Relaxed structures: Ru(0001) on HfO2(001) (baddeleyite structure)

The metal film is strained to fit the substrate, and the learned potential PET-MAD placed it. DFT then relaxed the substrate's upper half and the film's two nearest planes, with the rest of the film rigid.

The substrate's slab alone (24 Hf and 48 O atoms), relaxed in r2SCAN+rVV10:
72
Lattice="5.0923 5.1839 0 -10.1846 5.1839 0 0 0 29.2735" pbc="T T F"
O 1.488 1.514 5.5
O -3.605 6.698 5.5
O 1.488 6.698 5.5
O -6.39 4.166 5.854
O -1.298 4.166 5.854
O 3.795 4.166 5.854
Hf -9.917 5.423 6.414
Hf -4.824 5.423 6.414
Hf 0.268 5.422 6.414
Hf -2.47 2.763 6.657
Hf 2.623 2.762 6.657
Hf -2.47 7.946 6.657
O -0.964 1.546 7.155
O -6.056 6.729 7.155
O -0.964 6.729 7.155
O -4.054 3.871 7.583
O 1.039 3.871 7.583
O -4.054 9.055 7.583
O -8.776 6.386 8.057
O -3.684 6.386 8.057
O 1.408 6.386 8.057
O -6.828 3.508 8.587
O -1.736 3.508 8.587
O 3.356 3.508 8.587
Hf -0.063 2.372 8.974
Hf -5.155 7.555 8.974
Hf -0.063 7.555 8.974
Hf -8.012 4.947 9.362
Hf -2.92 4.947 9.362
Hf 2.172 4.947 9.362
O -1.264 0.927 9.732
O -6.357 6.111 9.732
O -1.264 6.111 9.732
O -4.505 3.844 10.377
O 0.587 3.844 10.377
O -4.505 9.028 10.377
O 1.056 1.32 10.68
O -4.036 6.504 10.68
O 1.056 6.504 10.68
O -7.24 4.243 11.218
O -2.148 4.243 11.218
O 2.944 4.243 11.218
Hf -5.603 5.419 11.625
Hf -0.511 5.419 11.625
Hf 4.582 5.419 11.625
Hf -3.358 2.82 12.007
Hf 1.735 2.82 12.007
Hf -3.358 8.004 12.007
O -1.695 1.668 12.402
O -6.787 6.852 12.402
O -1.695 6.852 12.402
O -4.826 3.987 12.916
O 0.267 3.987 12.916
O -4.825 9.171 12.916
O 0.622 1.32 13.426
O -4.47 6.504 13.426
O 0.622 6.504 13.426
O -2.45 3.656 13.817
O 2.643 3.656 13.817
O -2.45 8.84 13.817
Hf -0.957 2.424 14.332
Hf -6.05 7.608 14.332
Hf -0.957 7.608 14.332
Hf -8.781 4.953 14.572
Hf -3.688 4.953 14.572
Hf 1.404 4.953 14.572
O -7.223 6.213 15.141
O -2.131 6.213 15.141
O 2.962 6.213 15.141
O -4.911 3.678 15.48
O 0.181 3.678 15.48
O -4.911 8.862 15.48

The strained film alone (52 Ru atoms), relaxed in r2SCAN+rVV10:
52
Lattice="5.0923 5.1839 0 -10.1846 5.1839 0 0 0 29.2735" pbc="T T F"
Ru -3.477 2.209 17.713
Ru -0.735 2.608 17.713
Ru 2.007 3.007 17.713
Ru -5.044 4.203 17.713
Ru -2.302 4.602 17.713
Ru 0.44 5.001 17.713
Ru 3.182 5.399 17.713
Ru -9.353 5.798 17.713
Ru -6.611 6.197 17.713
Ru -3.869 6.596 17.713
Ru -1.127 6.995 17.713
Ru -5.436 8.59 17.713
Ru -2.694 8.988 17.713
Ru -0.639 1.101 19.787
Ru -4.948 2.696 19.787
Ru -2.206 3.095 19.787
Ru 0.536 3.494 19.787
Ru 3.278 3.892 19.787
Ru -6.515 4.69 19.787
Ru -3.773 5.089 19.787
Ru -1.031 5.487 19.787
Ru 1.711 5.886 19.787
Ru -8.081 6.684 19.787
Ru -5.339 7.083 19.787
Ru -2.597 7.481 19.787
Ru -4.164 9.475 19.787
Ru -3.491 2.216 21.937
Ru -0.749 2.614 21.937
Ru 1.993 3.013 21.937
Ru -5.058 4.209 21.937
Ru -2.316 4.608 21.937
Ru 0.426 5.007 21.937
Ru 3.168 5.406 21.937
Ru -9.366 5.805 21.937
Ru -6.624 6.203 21.937
Ru -3.882 6.602 21.937
Ru -1.14 7.001 21.937
Ru -5.449 8.596 21.937
Ru -2.707 8.995 21.937
Ru -0.618 1.152 24.065
Ru -4.927 2.747 24.065
Ru -2.185 3.146 24.065
Ru 0.557 3.545 24.065
Ru 3.299 3.944 24.065
Ru -6.494 4.741 24.065
Ru -3.752 5.14 24.065
Ru -1.01 5.539 24.065
Ru 1.732 5.937 24.065
Ru -8.061 6.735 24.065
Ru -5.319 7.134 24.065
Ru -2.577 7.532 24.065
Ru -4.144 9.526 24.065
